Relaxed structures: R-3m Sr2NI(0001) on I41/amd ZrSiO4(100)

6 cells of Sr2NI(0001) on 2 of ZrSiO4(100), with [1-100] along [010]; the film is strained by −0.2% and −4.7% in the plane and +1.4% along its normal. The learned potential PET-MAD placed the film on the substrate, for up to three pairs of terminations. DFT then relaxed up to 6 Å on each side of the interface, with the rest of the substrate held and the rest of the film rigid, and the same atoms of each slab alone.

The interface (18 I, 18 N, 96 O, 24 Si, 36 Sr and 24 Zr atoms), relaxed in r2SCAN+rVV10:
216
Lattice="0 6.6055 0 -11.9793 0 0 0 0 60.48" pbc="T T F"
O -7.23 3.301 7.904
O -1.24 3.301 7.904
O -6.248 6.604 7.902
O -0.259 6.604 7.902
O -8.592 1.187 8.948
O -2.603 1.187 8.948
O -10.872 2.111 8.946
O -4.883 2.111 8.946
O -10.873 4.492 8.945
O -4.884 4.492 8.945
O -8.594 5.413 8.945
O -2.605 5.413 8.945
Si -6.021 3.301 8.961
Si -0.032 3.301 8.961
Si -7.455 6.603 8.962
Si -1.465 6.603 8.962
Zr -8.914 3.301 9.123
Zr -2.924 3.301 9.123
Zr -10.554 6.603 9.122
Zr -4.564 6.603 9.122
O -6.999 3.302 10.31
O -1.009 3.302 10.31
O -6.476 6.604 10.309
O -0.487 6.604 10.309
O -9.387 3.302 11.159
O -3.398 3.302 11.159
O -10.081 6.604 11.16
O -4.091 6.604 11.16
Zr -6.009 0 12.373
Zr -0.019 0 12.373
O -7.924 1.22 12.38
O -1.935 1.22 12.38
O -11.543 2.082 12.38
O -5.554 2.082 12.38
Si -10.474 3.302 12.376
Zr -7.467 3.303 12.373
Si -4.484 3.302 12.376
Zr -1.478 3.303 12.373
O -11.543 4.522 12.381
O -5.553 4.522 12.381
O -7.923 5.385 12.381
O -1.933 5.385 12.381
Si -8.993 6.604 12.376
Si -3.003 6.604 12.376
O -10.058 0 13.595
O -4.068 0 13.595
O -9.409 3.303 13.595
O -3.419 3.303 13.595
O -6.414 0 14.461
O -0.424 0 14.461
O -7.063 3.303 14.461
O -1.073 3.303 14.461
Zr -10.482 0 15.679
Si -7.487 0 15.679
Zr -4.492 0 15.679
Si -1.497 0 15.679
O -8.56 1.218 15.679
O -2.571 1.218 15.679
O -10.906 2.085 15.679
O -4.917 2.085 15.679
Zr -8.985 3.303 15.679
Si -5.99 3.303 15.679
Zr -2.995 3.303 15.679
Si 0 3.303 15.679
O -10.906 4.521 15.679
O -4.917 4.521 15.679
O -8.56 5.387 15.679
O -2.571 5.387 15.679
O -6.414 0 16.897
O -0.424 0 16.897
O -7.063 3.303 16.897
O -1.073 3.303 16.897
O -10.058 0 17.764
O -4.068 0 17.764
O -9.409 3.303 17.764
O -3.419 3.303 17.764
Si -8.985 0 18.982
Zr -5.99 0 18.982
Si -2.995 0 18.982
Zr 0 0 18.982
O -7.911 1.218 18.982
O -1.922 1.218 18.982
O -11.555 2.085 18.982
O -5.565 2.085 18.982
Si -10.482 3.303 18.982
Zr -7.487 3.303 18.982
Si -4.492 3.303 18.982
Zr -1.497 3.303 18.982
O -11.555 4.521 18.982
O -5.565 4.521 18.982
O -7.911 5.387 18.982
O -1.922 5.387 18.982
O -10.058 0 20.2
O -4.068 0 20.2
O -9.409 3.303 20.2
O -3.419 3.303 20.2
O -6.414 0 21.067
O -0.424 0 21.067
O -7.063 3.303 21.067
O -1.073 3.303 21.067
Zr -10.463 0.001 22.288
Si -7.481 0.001 22.283
Zr -4.472 0.001 22.285
Si -1.488 0.001 22.287
O -8.55 1.221 22.282
O -2.556 1.222 22.282
O -10.92 2.083 22.284
O -4.927 2.083 22.283
Zr -9.004 3.303 22.287
Si -5.998 3.303 22.286
Zr -3.014 3.303 22.288
Si -0.008 3.304 22.285
O -10.919 4.526 22.284
O -4.929 4.524 22.288
O -8.548 5.385 22.287
O -2.557 5.385 22.286
O -6.391 0.007 23.499
O -0.401 0.004 23.506
O -7.087 3.297 23.503
O -1.095 3.305 23.504
O -4.003 0.009 24.347
O -9.473 3.302 24.349
O -9.997 0.007 24.359
O -3.474 3.294 24.359
Zr -11.919 0.004 25.55
Zr -5.93 -0.001 25.536
Zr -7.541 3.307 25.549
Zr -1.56 3.307 25.546
Si -9.015 0.005 25.697
Si -3.028 0.004 25.69
O -7.869 1.187 25.718
O -1.891 1.193 25.707
O -11.595 2.12 25.717
O -5.599 2.121 25.726
Si -10.449 3.303 25.69
Si -4.458 3.307 25.696
O -11.582 4.498 25.706
O -5.591 4.499 25.668
O -7.882 5.417 25.707
O -1.888 5.421 25.703
O -9.234 3.286 26.746
O -4.248 6.604 26.744
O -10.22 0.019 26.766
O -3.253 3.315 26.766
I -6.379 4.385 29.277
I -2.301 0.15 29.408
I -10.74 4.338 29.443
Sr -8.519 5.41 31.733
Sr -6.475 2.22 31.808
Sr -4.473 5.516 31.783
Sr -10.541 2.191 31.851
Sr -2.484 2.176 31.904
Sr -0.51 5.504 31.886
N -8.486 3.271 33.128
N -4.51 3.296 33.121
N -6.487 6.595 33.097
N -0.515 3.272 33.205
N -10.485 6.587 33.173
N -2.524 0.023 33.313
Sr -8.486 1.066 34.45
Sr -4.515 1.093 34.512
Sr -10.478 4.392 34.503
Sr -6.497 4.41 34.457
Sr -2.521 4.407 34.53
Sr -0.512 1.089 34.56
I -10.493 2.136 37.072
I -6.5 2.136 37.072
I -2.507 2.136 37.072
I -8.497 5.438 37.072
I -4.504 5.438 37.072
I -0.511 5.438 37.072
Sr -8.497 3.23 39.644
Sr -4.503 3.23 39.644
Sr -0.51 3.23 39.644
Sr -10.493 6.533 39.644
Sr -6.5 6.533 39.644
Sr -2.507 6.533 39.644
N -8.497 1.034 40.982
N -4.503 1.034 40.982
N -0.51 1.034 40.982
N -10.493 4.337 40.982
N -6.5 4.337 40.982
N -2.507 4.337 40.982
Sr -10.493 2.141 42.321
Sr -6.5 2.141 42.321
Sr -2.507 2.141 42.321
Sr -8.496 5.443 42.321
Sr -4.503 5.443 42.321
Sr -0.51 5.443 42.321
I -8.497 3.237 44.893
I -4.504 3.237 44.893
I -0.511 3.237 44.893
I -10.493 6.539 44.893
I -6.5 6.539 44.893
I -2.507 6.539 44.893
Sr -8.497 0.998 47.449
Sr -4.504 0.998 47.449
Sr -0.511 0.998 47.449
Sr -10.493 4.277 47.437
Sr -6.5 4.277 47.437
Sr -2.507 4.277 47.437
N -10.499 2.065 48.768
N -6.506 2.065 48.768
N -2.513 2.065 48.768
N -8.503 5.41 48.774
N -4.51 5.41 48.774
N -0.516 5.41 48.774
Sr -8.497 3.238 50.137
Sr -4.504 3.238 50.137
Sr -0.511 3.238 50.137
Sr -10.494 6.461 50.099
Sr -6.501 6.461 50.099
Sr -2.508 6.461 50.099
I -10.493 4.223 52.547
I -6.5 4.223 52.547
I -2.506 4.223 52.547

The strained slab of R-3m Sr2NI(0001) alone (18 I, 18 N and 36 Sr atoms), relaxed in r2SCAN+rVV10:
72
Lattice="0 6.6055 0 -11.9793 0 0 0 0 38.4" pbc="T T F"
I -2.497 0.122 7.626
I -10.645 4.385 7.61
I -6.346 4.395 7.607
Sr -8.494 5.426 9.989
Sr -10.523 2.222 10.078
Sr -6.466 2.224 10.075
Sr -2.502 2.174 10.139
Sr -4.49 5.519 10.064
Sr -0.516 5.518 10.069
N -10.496 0.002 11.382
N -6.491 0.003 11.381
N -8.495 3.286 11.379
N -4.501 3.297 11.392
N -0.509 3.295 11.395
N -2.504 0.035 11.549
Sr -8.492 1.081 12.696
Sr -10.484 4.415 12.726
Sr -6.497 4.416 12.723
Sr -4.504 1.101 12.771
Sr -0.504 1.101 12.774
Sr -2.504 4.418 12.76
I -10.489 2.153 15.306
I -6.496 2.153 15.306
I -2.503 2.153 15.306
I -8.492 5.456 15.306
I -4.499 5.456 15.306
I -0.506 5.456 15.306
Sr -8.492 3.248 17.878
Sr -4.499 3.248 17.878
Sr -0.506 3.248 17.878
Sr -10.489 6.551 17.878
Sr -6.495 6.551 17.878
Sr -2.502 6.551 17.878
N -8.492 1.052 19.215
N -4.499 1.052 19.215
N -0.506 1.052 19.215
N -10.488 4.355 19.215
N -6.495 4.355 19.215
N -2.502 4.355 19.215
Sr -10.488 2.158 20.554
Sr -6.495 2.158 20.554
Sr -2.502 2.158 20.554
Sr -8.492 5.461 20.554
Sr -4.498 5.461 20.554
Sr -0.505 5.461 20.554
I -8.492 3.254 23.127
I -4.499 3.254 23.127
I -0.506 3.254 23.127
I -10.489 6.557 23.127
I -6.496 6.557 23.127
I -2.503 6.557 23.127
Sr -8.492 1.015 25.682
Sr -4.499 1.015 25.682
Sr -0.506 1.015 25.682
Sr -10.488 4.295 25.67
Sr -6.495 4.295 25.67
Sr -2.502 4.295 25.67
N -10.495 2.083 27.001
N -6.502 2.083 27.001
N -2.508 2.083 27.001
N -8.498 5.428 27.008
N -4.505 5.428 27.008
N -0.512 5.428 27.008
Sr -10.49 6.478 28.332
Sr -6.497 6.478 28.332
Sr -2.503 6.478 28.332
Sr -8.493 3.255 28.371
Sr -4.5 3.255 28.371
Sr -0.506 3.255 28.371
I -10.488 4.241 30.78
I -6.495 4.241 30.78
I -2.502 4.241 30.78
